Relaxed point defects in Li3SiSe4 (P-1)

Each is one defect in a periodic cell, named by the atoms that it adds and removes. Nearby atoms may have rearranged, and its site needn't be the most stable one. Unless it was free, the lattice is the bulk crystal's, which may come from another functional.

One Si vacancy (Li18Se24Si5, charge -2), loosely relaxed in r2SCAN+rVV10:
47
Lattice="-4.9095 -5.7525 -7.4082 0.0847 -8.0709 6.8845 -8.6158 6.9722 0.1967" pbc="T T T"
Se -8.693 -3.515 -6.051
Li -10.008 -0.94 -5.995
Se -11.871 1.429 -5.711
Li -7.188 -2.034 -4.54
Se -7.36 -7.164 -4.221
Li -8.31 -4.854 -3.971
Se -8.687 -0.236 -3.685
Li -9.884 1.927 -3.633
Se -3.77 -5.678 -3.527
Li -4.903 -3.435 -3.394
Li -11.179 -0.828 -3.362
Li -12.395 -3.452 -2.78
Se -6.303 -10.235 -2.366
Si -7.529 -8.331 -2.264
Se -7.429 -3.357 -2.116
Si -1.471 -1.515 -1.994
Se -8.854 3.49 -1.995
Si -8.746 -1.55 -1.842
Se -3.664 -2.089 -1.562
Li -9.707 -4.384 -1.448
Li -2.621 -4.393 -1.435
Se -10.879 -2.086 -1.206
Se -7.148 -7.003 -0.431
Se -0.8 -0.165 -0.401
Se -4.806 -6.52 -0.329
Se -6.131 0.395 0.004
Se -8.388 -0.385 0.102
Se -9.766 -5.32 0.898
Li -3.473 -2.352 0.903
Se -2.426 -4.828 1.075
Li -11.233 -3.132 1.177
Se -4.953 -10.232 1.426
Si -4.6 -5.27 1.598
Se -5.949 -3.454 1.705
Si -5.889 1.63 1.92
Se -7.234 3.426 2.161
Li -8.519 -3.585 2.455
Li -1.063 -3.432 2.654
Se -9.951 -1.606 3.016
Li -3.981 -8.82 3.111
Li -2.181 -6.247 3.236
Se -4.809 -6.458 3.52
Li -5.008 -1.864 3.454
Se -6.025 0.374 3.822
Li -6.296 -4.515 4.196
Li -3.717 -5.413 5.734
Se -4.806 -2.992 5.705

One Si vacancy (Li18Se24Si5, charge -4), loosely relaxed in r2SCAN+rVV10:
47
Lattice="-4.9095 -5.7525 -7.4082 0.0847 -8.0709 6.8845 -8.6158 6.9722 0.1967" pbc="T T T"
Se -8.467 -3.558 -6.085
Li -7.212 -1.982 -4.578
Se -7.373 -7.107 -4.187
Li -8.34 -4.798 -3.936
Li -9.984 1.918 -3.785
Se -3.72 -5.746 -3.597
Se -8.535 -0.136 -3.619
Li -11.129 -0.889 -3.406
Li -4.996 -3.611 -3.324
Se -6.133 -10.072 -2.432
Si -7.472 -8.24 -2.211
Se -7.389 -3.313 -2.121
Si -1.498 -1.674 -2.114
Se -8.824 3.444 -2.092
Si -8.665 -1.456 -1.814
Se -3.667 -2.192 -1.616
Li -2.893 -4.723 -1.469
Li -9.725 -4.234 -1.393
Se -10.765 -1.93 -1.136
Li -4.228 -10.791 -0.81
Se -12.487 -6.413 -0.68
Se -7.068 -6.894 -0.373
Se -1.267 -0.404 -0.253
Se -4.671 -6.542 -0.197
Se -5.945 0.419 0.023
Se -8.193 -0.39 0.165
Li -10.721 -7.771 0.584
Se -9.715 -5.393 0.758
Li -3.48 -2.398 0.948
Se -2.285 -4.746 1.123
Se -4.887 -10.297 1.488
Li -12.137 -5.36 1.538
Si -4.443 -5.259 1.685
Se -5.829 -3.459 1.771
Si -5.733 1.835 1.835
Se -7.002 3.698 1.818
Li -8.615 -3.625 2.104
Li -0.718 -3.2 2.665
Li -3.713 -8.84 2.968
Se -9.756 -1.545 3.102
Li -1.985 -6.156 3.265
Li -5.059 -1.686 3.532
Se -4.598 -6.452 3.615
Se -6.012 0.662 3.751
Li -6.222 -4.499 4.186
Se -4.715 -3.009 5.721
Li -3.546 -5.3 5.77

One Si vacancy (Li18Se24Si5, charge -1, atomic moments summing to 0.6 μB), loosely relaxed in r2SCAN+rVV10:
47
Lattice="-4.9095 -5.7525 -7.4082 0.0847 -8.0709 6.8845 -8.6158 6.9722 0.1967" pbc="T T T"
Se -8.697 -3.703 -6.131
Li -9.766 -1.256 -6.087
Se -3.737 -4.568 -5.304
Li -7.377 -2.347 -4.459
Se -7.395 -7.085 -4.177
Li -8.531 -4.918 -3.965
Se -8.691 -0.338 -3.83
Li -9.815 1.903 -3.575
Li -11.253 -0.799 -3.492
Se -3.742 -5.586 -3.091
Li -12.438 -3.463 -2.949
Li -5.035 -3.365 -2.786
Se -6.212 -10.043 -2.278
Si -7.535 -8.218 -2.194
Se -7.575 -3.448 -2.085
Se -8.755 3.631 -2.047
Si -8.824 -1.562 -1.917
Li -9.93 -4.497 -1.502
Se -10.968 -2.112 -1.352
Se -3.478 -1.879 -1.448
Li -2.358 -4.189 -1.285
Se -7.179 -7.023 -0.239
Se -6.262 0.45 -0.163
Se -4.802 -6.762 -0.143
Se -8.547 -0.218 -0.094
Se -9.929 -5.543 0.821
Li -11.219 -3.129 0.959
Li -3.509 -2.487 0.994
Se -2.322 -4.889 1.16
Se -5.003 -10.447 1.542
Si -4.467 -5.375 1.683
Se -5.849 -3.568 1.677
Si -5.968 1.615 1.782
Se -7.221 3.507 1.999
Li -8.46 -3.747 2.219
Li -1.078 -3.381 2.724
Se -10.016 -1.785 2.654
Li -3.86 -8.85 3.149
Li -5.068 -1.891 3.446
Se -4.67 -6.508 3.635
Li -1.783 -6.518 3.602
Se -6.207 0.333 3.649
Li -6.192 -4.554 4.203
Si -9.875 -2.451 4.85
Li -3.534 -5.429 5.71
Se -4.797 -2.951 5.717
Se -0.505 -7.699 5.799

One Si vacancy (Li18Se24Si5, charge -3, atomic moments summing to 0.6 μB), loosely relaxed in r2SCAN+rVV10:
47
Lattice="-4.9095 -5.7525 -7.4082 0.0847 -8.0709 6.8845 -8.6158 6.9722 0.1967" pbc="T T T"
Li -10.837 0.205 -6.329
Se -8.488 -3.578 -6.088
Li -3.664 -4.288 -5.512
Li -7.2 -2.067 -4.54
Se -7.358 -7.068 -4.068
Li -8.409 -4.791 -3.931
Li -9.814 1.882 -3.788
Se -8.506 -0.213 -3.592
Se -3.549 -5.662 -3.527
Li -11.118 -0.913 -3.377
Li -4.948 -3.585 -3.222
Se -6.175 -10.117 -2.468
Si -7.543 -8.325 -2.197
Se -7.411 -3.369 -2.089
Se -8.797 3.496 -2.066
Si -8.675 -1.501 -1.769
Li -2.531 -4.474 -1.554
Se -3.611 -2.049 -1.582
Li -9.804 -4.254 -1.467
Se -10.781 -1.968 -1.08
Li -4.281 -10.722 -0.82
Se -12.369 -6.355 -0.719
Se -4.932 -6.344 -0.326
Se -7.128 -7.243 -0.156
Se -1.16 -0.308 -0.233
Se -5.973 0.438 -0.02
Se -8.208 -0.386 0.178
Se -9.54 -5.545 0.67
Se -2.382 -4.693 1.047
Li -3.573 -2.323 0.983
Se -4.857 -10.316 1.512
Si -4.524 -5.211 1.637
Se -5.869 -3.39 1.82
Si -5.762 1.829 1.815
Se -7.033 3.699 1.838
Li -8.573 -3.532 1.986
Li -0.775 -3.216 2.631
Li -3.666 -8.84 2.967
Se -9.709 -1.509 3.092
Li -2.031 -6.142 3.153
Se -4.644 -6.482 3.505
Li -5.1 -1.682 3.621
Se -6.065 0.654 3.724
Li -6.231 -4.554 4.173
Si -1.351 -9.66 4.784
Li -3.569 -5.421 5.738
Se -4.76 -3.118 5.749

One Se vacancy (Li18Se23Si6, charge +2), loosely relaxed in r2SCAN+rVV10:
47
Lattice="-4.9095 -5.7525 -7.4082 0.0847 -8.0709 6.8845 -8.6158 6.9722 0.1967" pbc="T T T"
Se -12.56 1.105 -6.67
Se -8.76 -3.756 -6.173
Li -9.957 -1.455 -6.173
Li -7.293 -2.146 -4.706
Se -7.142 -7.174 -4.022
Li -8.364 -4.98 -4.003
Se -8.986 -0.247 -3.993
Li -11.494 -0.831 -3.695
Li -9.597 2.116 -3.629
Li -12.533 -3.652 -2.953
Se -7.559 -3.229 -2.354
Se -6.359 -10.346 -2.25
Si -7.509 -8.386 -2.129
Si -8.982 -1.499 -2.103
Si -1.503 -1.562 -2.011
Se -8.626 3.724 -2.04
Li -9.765 -4.361 -1.553
Se -11.105 -2.041 -1.514
Se -3.645 -2.037 -1.545
Li -5.541 -3.813 -0.921
Se -4.954 -6.385 -0.465
Se -7.222 -7.107 -0.248
Se -8.579 -0.41 -0.099
Se -6.254 0.205 -0.086
Li -8.767 2.187 -0.055
Se -1.377 -0.432 0.001
Si -12.13 -4.908 1
Se -9.934 -4.779 1.026
Li -3.189 -2.393 0.979
Li -10.858 -2.192 1.01
Se -2.43 -4.879 1.105
Se -4.752 -10.172 1.178
Si -4.599 -5.317 1.551
Se -5.785 -3.359 1.633
Si -5.957 1.417 1.852
Se -7.378 3.216 1.947
Li -8.277 -3.11 2.426
Li -1.157 -3.57 2.805
Li -3.849 -8.821 3.254
Li -2.376 -6.117 3.315
Se -9.834 -1.32 3.26
Se -4.983 -6.555 3.403
Li -4.803 -1.877 3.454
Se -6.056 0.235 3.776
Li -6.133 -4.413 4.053
Li -3.865 -5.475 5.659
Se -4.814 -3.014 5.704

One Se vacancy (Li18Se23Si6, charge -2), loosely relaxed in r2SCAN+rVV10:
47
Lattice="-4.9095 -5.7525 -7.4082 0.0847 -8.0709 6.8845 -8.6158 6.9722 0.1967" pbc="T T T"
Se -8.641 -3.703 -6.068
Li -9.768 -1.313 -6.118
Li -7.214 -2.205 -4.574
Li -8.308 -5.052 -3.914
Se -8.672 -0.26 -3.902
Li -11.259 -0.703 -3.599
Li -9.632 2.026 -3.607
Se -3.627 -5.388 -3.524
Li -12.473 -3.416 -2.927
Li -5.021 -3.401 -2.845
Si -7.338 -8.387 -2.234
Se -7.513 -3.302 -2.107
Si -8.817 -1.446 -1.962
Si -1.437 -1.497 -1.867
Se -8.752 3.625 -1.825
Li -9.85 -4.297 -1.424
Se -10.987 -1.923 -1.4
Li -2.462 -4.336 -1.329
Se -3.592 -1.967 -1.286
Se -6.398 -7.155 -0.663
Se -12.231 -6.549 -0.264
Se -8.541 -0.18 -0.064
Se -1.11 -0.271 0.042
Se -6.206 0.353 0.01
Se -2.727 -5.141 0.956
Se -9.787 -4.822 1.085
Li -10.89 -2.412 1.112
Li -3.737 -2.824 1.17
Si -5.104 -5.627 1.466
Se -4.633 -10.396 1.568
Si -11.957 -5.287 1.633
Se -6.046 -3.396 1.919
Si -5.893 1.587 1.912
Se -7.21 3.429 2.04
Li -1.211 -3.695 2.419
Li -8.374 -3.318 2.648
Se -2.474 -1.581 3.086
Li -2.529 -6.146 3.168
Se -9.838 -1.371 3.31
Li -3.818 -8.764 3.433
Li -4.975 -1.899 3.577
Se -4.925 -6.61 3.714
Se -6.034 0.392 3.835
Li -6.094 -4.488 4.229
Se -1.381 -4.698 4.85
Li -3.699 -5.47 5.685
Se -4.659 -3.065 5.765

One Se vacancy (Li18Se23Si6, charge +1, atomic moments summing to 0.5 μB), loosely relaxed in r2SCAN+rVV10:
47
Lattice="-4.9095 -5.7525 -7.4082 0.0847 -8.0709 6.8845 -8.6158 6.9722 0.1967" pbc="T T T"
Se -8.751 -3.713 -6.18
Li -10.01 -1.401 -6.157
Se -12.683 0.928 -5.9
Li -7.195 -2.073 -4.727
Se -7.168 -7.175 -4.008
Li -8.337 -4.944 -4.015
Se -8.974 -0.187 -4.035
Li -11.619 -0.63 -3.799
Li -9.753 2.157 -3.784
Li -12.519 -3.604 -2.949
Se -7.578 -3.169 -2.373
Se -6.363 -10.338 -2.257
Si -7.531 -8.389 -2.128
Si -9.005 -1.427 -2.149
Se -8.65 3.615 -2.134
Si -1.456 -1.618 -2.023
Li -9.832 -4.236 -1.606
Se -3.625 -2.087 -1.623
Se -11.137 -1.917 -1.568
Li -5.554 -3.794 -0.943
Se -4.959 -6.373 -0.481
Se -7.222 -7.115 -0.244
Se -8.567 -0.383 -0.118
Se -6.227 0.195 -0.101
Li -8.745 2.19 -0.087
Se -1.323 -0.579 0.043
Se -9.853 -4.734 0.87
Li -3.152 -2.362 0.913
Li -10.898 -2.325 0.944
Se -2.423 -4.871 1.092
Se -4.681 -10.245 1.195
Si -4.589 -5.307 1.539
Si -11.997 -5.047 1.566
Se -5.773 -3.351 1.625
Si -5.937 1.419 1.834
Se -7.387 3.175 1.935
Li -8.326 -3.232 2.329
Li -1.166 -3.55 2.792
Li -3.842 -8.854 3.183
Se -9.8 -1.372 3.238
Li -2.332 -6.153 3.29
Se -4.946 -6.546 3.394
Li -4.812 -1.865 3.455
Se -6.033 0.264 3.775
Li -6.151 -4.417 4.035
Li -3.868 -5.465 5.644
Se -4.84 -3.01 5.702

One Se vacancy (Li18Se23Si6, charge -1, atomic moments summing to 0.6 μB), loosely relaxed in r2SCAN+rVV10:
47
Lattice="-4.9095 -5.7525 -7.4082 0.0847 -8.0709 6.8845 -8.6158 6.9722 0.1967" pbc="T T T"
Se -8.67 -3.754 -6.086
Li -9.808 -1.362 -6.089
Li -7.238 -2.262 -4.57
Se -7.338 -7.322 -4.287
Li -8.327 -5.047 -3.906
Se -8.692 -0.288 -3.943
Li -11.304 -0.718 -3.621
Li -9.648 1.991 -3.617
Se -3.648 -5.397 -3.528
Li -12.448 -3.456 -2.931
Li -5.054 -3.42 -2.852
Se -6.268 -10.354 -2.468
Si -7.267 -8.273 -2.157
Se -7.546 -3.31 -2.111
Si -8.852 -1.461 -1.996
Si -1.426 -1.482 -1.866
Se -8.767 3.619 -1.822
Li -9.869 -4.335 -1.427
Li -2.502 -4.345 -1.382
Se -11.02 -1.928 -1.42
Se -3.591 -1.956 -1.312
Se -6.334 -6.909 -0.701
Se -12.231 -6.57 -0.279
Se -8.569 -0.193 -0.095
Se -1.125 -0.23 0.027
Se -6.227 0.274 -0.005
Se -2.77 -5.187 0.95
Se -9.795 -4.86 1.074
Li -3.68 -2.745 1.127
Li -10.885 -2.446 1.078
Se -4.643 -10.408 1.554
Si -4.984 -5.523 1.607
Si -11.972 -5.305 1.624
Se -6.014 -3.457 1.875
Si -5.922 1.531 1.887
Se -7.236 3.376 2.008
Li -1.183 -3.671 2.473
Li -8.406 -3.37 2.631
Li -2.455 -6.148 3.242
Se -9.827 -1.385 3.286
Li -3.801 -8.798 3.383
Li -4.921 -1.91 3.588
Se -4.963 -6.6 3.659
Se -6.06 0.337 3.811
Li -6.125 -4.442 4.329
Li -3.668 -5.393 5.737
Se -4.585 -2.967 5.829

One interstitial Si atom (Li18Se24Si7, charge +2), loosely relaxed in r2SCAN+rVV10:
49
Lattice="-4.9095 -5.7525 -7.4082 0.0847 -8.0709 6.8845 -8.6158 6.9722 0.1967" pbc="T T T"
Se -8.716 -3.835 -6.138
Li -9.768 -1.409 -6.002
Li -7.214 -2.292 -4.65
Se -7.278 -7.158 -4.039
Li -8.502 -4.956 -3.914
Se -8.624 -0.31 -3.809
Li -11.247 -0.68 -3.629
Se -3.657 -5.399 -3.529
Li -9.665 1.947 -3.52
Li -12.449 -3.458 -3.044
Li -5.08 -3.37 -2.963
Se -6.221 -10.364 -2.458
Si -7.433 -8.477 -2.214
Se -7.587 -3.44 -2.096
Si -8.837 -1.579 -1.969
Si -1.434 -1.467 -1.881
Se -8.796 3.602 -1.752
Li -2.594 -4.104 -1.552
Se -3.665 -1.808 -1.465
Li -9.927 -4.598 -1.398
Se -11.065 -2.025 -1.433
Se -4.983 -6.262 -0.414
Se -12.226 -6.737 -0.258
Se -7.006 -7.456 -0.182
Se -6.392 0.457 -0.113
Se -8.601 -0.46 0.039
Se -1.153 -0.183 -0.012
Si -2.792 -7.271 0.355
Se -2.493 -4.798 0.935
Li -3.675 -1.949 1.048
Se -9.719 -5.049 1.083
Li -10.746 -2.787 1.177
Se -4.594 -10.486 1.411
Si -11.934 -5.404 1.576
Si -4.695 -5.116 1.649
Se -5.907 -3.274 1.818
Si -5.985 1.559 1.86
Se -7.196 3.465 2.01
Li -8.356 -3.499 2.641
Li -0.989 -3.351 2.579
Li -3.675 -8.799 3.121
Li -2.178 -6.178 3.203
Se -9.68 -1.454 3.249
Se -4.798 -6.524 3.388
Li -4.953 -1.865 3.708
Se -6.174 0.312 3.742
Li -6.229 -4.59 4.394
Li -3.608 -5.55 5.692
Se -4.672 -3.135 5.837

One interstitial Si atom (Li18Se24Si7, charge -2), loosely relaxed in r2SCAN+rVV10:
49
Lattice="-4.9095 -5.7525 -7.4082 0.0847 -8.0709 6.8845 -8.6158 6.9722 0.1967" pbc="T T T"
Li -9.894 -1.11 -6.352
Se -8.713 -3.581 -6.203
Li -7.213 -2.184 -4.672
Li -8.409 -5.017 -4.109
Se -8.688 -0.256 -3.965
Se -3.855 -5.475 -3.569
Li -11.217 -0.617 -3.584
Li -12.453 -3.344 -2.975
Li -5.09 -3.397 -2.89
Si -7.502 -8.341 -2.268
Se -7.578 -3.33 -2.266
Si -8.832 -1.46 -2.049
Si -1.436 -1.604 -1.696
Li -2.575 -4.519 -1.463
Se -8.851 3.472 -1.482
Li -9.856 -4.357 -1.413
Se -10.981 -1.938 -1.403
Se -3.617 -2.071 -1.252
Se -12.238 -6.521 -0.314
Se -5.346 -7.283 -0.232
Se -8.598 -0.112 -0.205
Se -6.318 0.63 -0.181
Se -1.115 -0.251 0.122
Se -7.491 -6.299 0.171
Se -2.602 -5.182 0.995
Li -3.853 -2.907 1.125
Li -10.688 -2.346 1.12
Se -9.894 -4.732 1.178
Se -6.351 -2.688 1.284
Se -4.603 -10.401 1.549
Si -4.634 -6.015 1.611
Si -12.022 -5.35 1.648
Si -5.958 1.745 1.817
Si -6.588 -4.879 1.93
Se -7.241 3.586 2.05
Li -1.214 -3.561 2.49
Se -2.65 -1.579 2.974
Li -8.794 -5.847 3.136
Li -2.145 -6.298 3.227
Li -7.89 -3.19 3.209
Li -3.488 -9.143 3.395
Li -5.151 -1.901 3.376
Se -9.633 -1.539 3.451
Se -4.539 -7.036 3.671
Se -6.099 0.475 3.688
Li -6.292 -5.359 4.669
Se -1.32 -4.629 4.825
Se -4.919 -3.318 5.427
Li -3.55 -5.473 5.546

One interstitial Si atom (Li18Se24Si7, charge -1, atomic moments summing to 0.4 μB), loosely relaxed in r2SCAN+rVV10:
49
Lattice="-4.9095 -5.7525 -7.4082 0.0847 -8.0709 6.8845 -8.6158 6.9722 0.1967" pbc="T T T"
Li -9.689 -1.182 -6.164
Se -8.677 -3.617 -6.092
Se -12.094 -2.111 -5.322
Li -7.172 -2.258 -4.577
Li -8.466 -4.981 -3.962
Se -8.548 -0.269 -3.918
Se -3.816 -5.513 -3.608
Li -11.083 -0.588 -3.556
Li -5.072 -3.484 -2.922
Li -12.409 -3.225 -2.928
Se -6.267 -10.299 -2.443
Si -7.66 -8.504 -2.325
Se -7.527 -3.376 -2.157
Si -8.722 -1.458 -1.99
Si -1.537 -1.568 -1.767
Se -8.862 3.56 -1.564
Li -2.563 -4.506 -1.491
Li -9.879 -4.309 -1.405
Se -10.881 -1.893 -1.375
Se -3.698 -2.082 -1.294
Se -7.294 -7.21 -0.451
Se -4.904 -7.172 -0.381
Se -12.376 -6.548 -0.371
Se -8.544 -0.036 -0.203
Se -6.276 0.708 -0.152
Se -1.265 -0.206 0.053
Se -2.56 -5.06 1.014
Se -9.887 -4.921 1.077
Li -3.877 -2.81 1.139
Li -10.812 -2.544 1.13
Se -6.366 -2.547 1.354
Se -4.649 -10.467 1.528
Si -4.639 -5.872 1.536
Si -12.043 -5.405 1.589
Si -5.95 1.761 1.872
Si -6.548 -4.746 1.964
Li -1.124 -3.467 2.468
Li -8.114 -3.16 3.05
Li -8.806 -5.866 3.095
Li -2.204 -6.209 3.23
Se -2.633 -1.551 3.16
Li -3.653 -9.094 3.362
Se -9.792 -1.493 3.375
Li -5.265 -1.875 3.478
Se -4.618 -6.925 3.597
Se -6.163 0.512 3.752
Li -6.317 -5.272 4.655
Se -4.912 -3.272 5.595
Li -3.592 -5.625 5.673

One interstitial Se atom (Li18Se25Si6, charge +2), loosely relaxed in r2SCAN+rVV10:
49
Lattice="-4.9095 -5.7525 -7.4082 0.0847 -8.0709 6.8845 -8.6158 6.9722 0.1967" pbc="T T T"
Se -8.758 -3.8 -6.185
Li -9.78 -1.369 -5.983
Li -7.181 -2.341 -4.683
Se -7.265 -7.151 -4.018
Li -8.514 -4.987 -4.009
Se -8.554 -0.349 -3.745
Se -3.611 -5.431 -3.558
Li -11.189 -0.719 -3.533
Li -9.635 1.952 -3.518
Li -12.504 -3.548 -3.003
Li -5.022 -3.428 -2.98
Se -6.268 -10.353 -2.374
Si -7.455 -8.446 -2.177
Se -7.514 -3.586 -2.173
Si -8.732 -1.727 -1.996
Si -1.49 -1.448 -1.881
Se -8.802 3.657 -1.746
Li -2.552 -4.204 -1.48
Li -9.804 -4.818 -1.373
Se -10.935 -2.219 -1.433
Se -3.695 -1.867 -1.428
Se -5.059 -6.175 -0.447
Se -12.25 -6.695 -0.276
Se -7.04 -7.391 -0.152
Se -6.431 0.531 -0.167
Se -11.028 0.037 -0.07
Se -1.173 -0.152 -0.017
Se -8.394 -0.714 0.119
Se -9.736 -4.961 1.128
Se -2.512 -4.668 1.102
Li -3.622 -2.074 1.064
Li -10.886 -2.621 1.168
Se -4.63 -10.494 1.438
Si -11.938 -5.385 1.579
Si -4.719 -5.149 1.657
Se -5.929 -3.283 1.832
Si -6.006 1.578 1.86
Se -7.199 3.48 2.064
Li -8.417 -3.4 2.676
Li -0.964 -3.339 2.688
Li -3.795 -8.8 3.213
Li -2.281 -6.134 3.218
Se -9.823 -1.399 3.258
Se -4.91 -6.519 3.412
Li -4.934 -1.885 3.672
Se -6.179 0.279 3.699
Li -6.264 -4.515 4.333
Li -3.698 -5.496 5.652
Se -4.708 -3.064 5.852

One interstitial Se atom (Li18Se25Si6, charge -2), loosely relaxed in r2SCAN+rVV10:
49
Lattice="-4.9095 -5.7525 -7.4082 0.0847 -8.0709 6.8845 -8.6158 6.9722 0.1967" pbc="T T T"
Li -9.908 -1.397 -6.212
Se -8.518 -3.526 -5.869
Se -8.819 -0.042 -4.473
Li -7.369 -2.035 -4.234
Li -8.412 -5.039 -3.907
Li -9.73 2.04 -3.673
Se -3.71 -5.446 -3.566
Li -11.074 -0.691 -3.63
Li -12.334 -3.419 -2.97
Li -5.112 -3.505 -2.804
Se -6.249 -10.361 -2.357
Si -7.588 -8.541 -2.284
Se -7.901 0.237 -2.162
Se -7.53 -3.53 -2.066
Se -8.871 3.555 -1.752
Si -1.524 -1.579 -1.616
Li -9.924 -4.382 -1.48
Se -10.872 -1.959 -1.47
Li -2.564 -4.451 -1.406
Se -3.696 -2.115 -1.162
Si -8.614 -1.717 -1.171
Se -7.256 -7.161 -0.504
Se -4.908 -6.762 -0.415
Se -12.368 -6.485 -0.265
Se -5.986 0.849 -0.278
Se -1.168 -0.395 0.295
Se -8.299 -1.348 0.945
Se -2.387 -5.149 1.016
Se -9.94 -4.743 1.064
Li -10.737 -2.232 1.068
Li -3.616 -2.871 1.183
Si -4.586 -5.589 1.536
Si -12.062 -5.256 1.647
Se -4.727 -10.384 1.689
Se -5.933 -3.8 1.701
Si -5.817 1.654 1.792
Se -7.208 3.462 2.1
Li -1.039 -3.578 2.557
Li -8.449 -3.284 2.578
Se -2.536 -1.632 3.177
Li -2.277 -6.177 3.317
Li -5.165 -2.034 3.427
Li -3.707 -8.978 3.509
Se -4.746 -6.744 3.451
Se -6.08 0.315 3.647
Se -9.847 -1.418 3.653
Li -6.293 -5.015 4.461
Se -4.848 -3.235 5.641
Li -3.811 -5.799 5.91

One interstitial Se atom (Li18Se25Si6, charge +1, atomic moments summing to 0.7 μB), loosely relaxed in r2SCAN+rVV10:
49
Lattice="-4.9095 -5.7525 -7.4082 0.0847 -8.0709 6.8845 -8.6158 6.9722 0.1967" pbc="T T T"
Se -8.574 -3.655 -6.057
Li -9.686 -1.279 -6.047
Li -7.146 -2.229 -4.515
Se -7.404 -7.23 -4.108
Li -8.365 -4.938 -3.918
Se -8.543 -0.258 -3.744
Se -3.65 -5.465 -3.609
Li -11.154 -0.738 -3.605
Li -9.687 1.976 -3.577
Li -12.487 -3.523 -2.999
Li -5.005 -3.474 -2.951
Se -6.307 -10.299 -2.32
Si -7.625 -8.462 -2.21
Se -7.431 -3.432 -2.082
Si -8.666 -1.564 -1.917
Si -1.448 -1.51 -1.884
Se -8.792 3.587 -1.797
Se -10.873 -2.147 -1.476
Li -9.664 -4.7 -1.359
Li -2.532 -4.369 -1.44
Se -3.632 -1.975 -1.436
Se -5.173 -6.395 -0.456
Se -7.451 -7.19 -0.288
Se -12.271 -6.607 -0.306
Se -11.035 0.041 -0.069
Se -1.163 -0.249 0.002
Se -6.013 0.336 -0.022
Se -8.289 -0.466 0.119
Li -3.762 -2.191 1.046
Se -9.806 -4.871 1.127
Li -10.906 -2.477 1.124
Se -2.583 -4.729 1.151
Se -4.648 -10.438 1.482
Si -11.989 -5.339 1.576
Si -4.791 -5.303 1.587
Se -6.015 -3.427 1.756
Si -5.821 1.602 1.893
Se -7.153 3.431 2.001
Li -8.437 -3.37 2.639
Li -0.973 -3.353 2.678
Li -3.751 -8.831 3.263
Li -2.308 -6.122 3.286
Se -9.791 -1.382 3.302
Se -4.915 -6.606 3.417
Li -5.079 -1.922 3.59
Se -6.04 0.366 3.788
Li -6.3 -4.629 4.186
Li -3.779 -5.586 5.724
Se -4.875 -3.203 5.732

One interstitial Se atom (Li18Se25Si6, charge -1, atomic moments summing to 0.6 μB), loosely relaxed in r2SCAN+rVV10:
49
Lattice="-4.9095 -5.7525 -7.4082 0.0847 -8.0709 6.8845 -8.6158 6.9722 0.1967" pbc="T T T"
Li -9.847 -1.306 -6.201
Se -8.514 -3.511 -5.873
Se -12.022 -2.281 -5.233
Se -8.392 0.09 -4.599
Li -7.242 -2.102 -4.273
Li -8.373 -5.065 -3.894
Li -9.642 2.068 -3.718
Se -3.574 -5.521 -3.59
Li -10.82 -0.699 -3.564
Li -12.393 -3.455 -2.907
Li -5.039 -3.606 -2.786
Se -6.31 -10.364 -2.324
Si -7.632 -8.541 -2.321
Se -8.206 0.25 -2.207
Se -7.54 -3.492 -2.058
Se -8.784 3.607 -1.774
Si -1.499 -1.571 -1.683
Li -9.929 -4.42 -1.461
Li -2.436 -4.516 -1.404
Se -10.976 -2.017 -1.391
Se -3.642 -2.167 -1.193
Si -8.728 -1.736 -1.245
Se -7.412 -7.074 -0.567
Se -5.037 -6.824 -0.362
Se -12.348 -6.481 -0.295
Se -5.934 0.478 0.055
Se -1.174 -0.343 0.221
Se -8.294 -1.108 0.84
Se -2.497 -5.229 1.049
Se -9.893 -4.707 1.059
Li -10.947 -2.294 1.139
Li -3.633 -2.891 1.156
Si -4.701 -5.621 1.582
Si -12.003 -5.298 1.641
Se -4.702 -10.452 1.705
Se -5.974 -3.76 1.696
Si -5.772 1.628 1.944
Li -1.015 -3.604 2.512
Li -8.433 -3.187 2.537
Se -2.536 -1.656 3.127
Li -2.365 -6.172 3.369
Li -5.153 -1.984 3.406
Li -3.789 -8.969 3.541
Se -4.857 -6.725 3.554
Se -9.919 -1.404 3.559
Se -6.043 0.324 3.809
Li -6.303 -4.761 4.145
Se -4.893 -3.241 5.61
Li -3.858 -5.735 5.897

Li in place of one Si atom (Li19Se24Si5, charge -1), loosely relaxed in r2SCAN+rVV10:
48
Lattice="-4.9095 -5.7525 -7.4082 0.0847 -8.0709 6.8845 -8.6158 6.9722 0.1967" pbc="T T T"
Li -5.699 -4.445 -6.313
Se -8.629 -3.602 -6.061
Li -9.879 -1.069 -5.977
Se -11.92 1.293 -5.376
Li -7.299 -2.146 -4.385
Se -7.351 -7.118 -4.208
Li -8.396 -4.87 -3.883
Se -8.722 -0.278 -3.67
Li -9.821 1.926 -3.515
Li -11.235 -0.832 -3.392
Se -3.738 -5.621 -3.181
Li -4.955 -3.373 -2.998
Li -12.398 -3.522 -2.871
Se -6.237 -10.111 -2.291
Si -7.508 -8.25 -2.21
Se -7.517 -3.395 -1.994
Se -8.749 3.652 -2.015
Si -8.822 -1.56 -1.797
Li -9.847 -4.446 -1.452
Se -3.461 -1.858 -1.416
Li -2.379 -4.191 -1.296
Se -10.958 -2.131 -1.228
Se -7.134 -6.956 -0.345
Se -4.774 -6.615 -0.24
Se -6.152 0.368 -0.086
Se -8.44 -0.267 0.052
Se -9.914 -5.491 0.902
Li -3.557 -2.498 1.016
Li -11.365 -3.292 1.084
Se -2.356 -4.864 1.156
Se -5.045 -10.413 1.623
Si -4.518 -5.325 1.66
Se -5.892 -3.514 1.711
Si -5.87 1.554 1.848
Se -7.19 3.378 2.082
Li -8.49 -3.638 2.327
Li -1.035 -3.427 2.718
Se -10.084 -1.74 2.681
Li -3.97 -8.846 3.112
Li -1.956 -6.38 3.409
Li -5.006 -1.897 3.472
Se -4.718 -6.494 3.585
Se -6.057 0.318 3.74
Li -6.198 -4.527 4.188
Si -1.289 -9.438 4.639
Se -0.392 -7.724 5.717
Li -3.633 -5.378 5.726
Se -4.773 -2.98 5.734
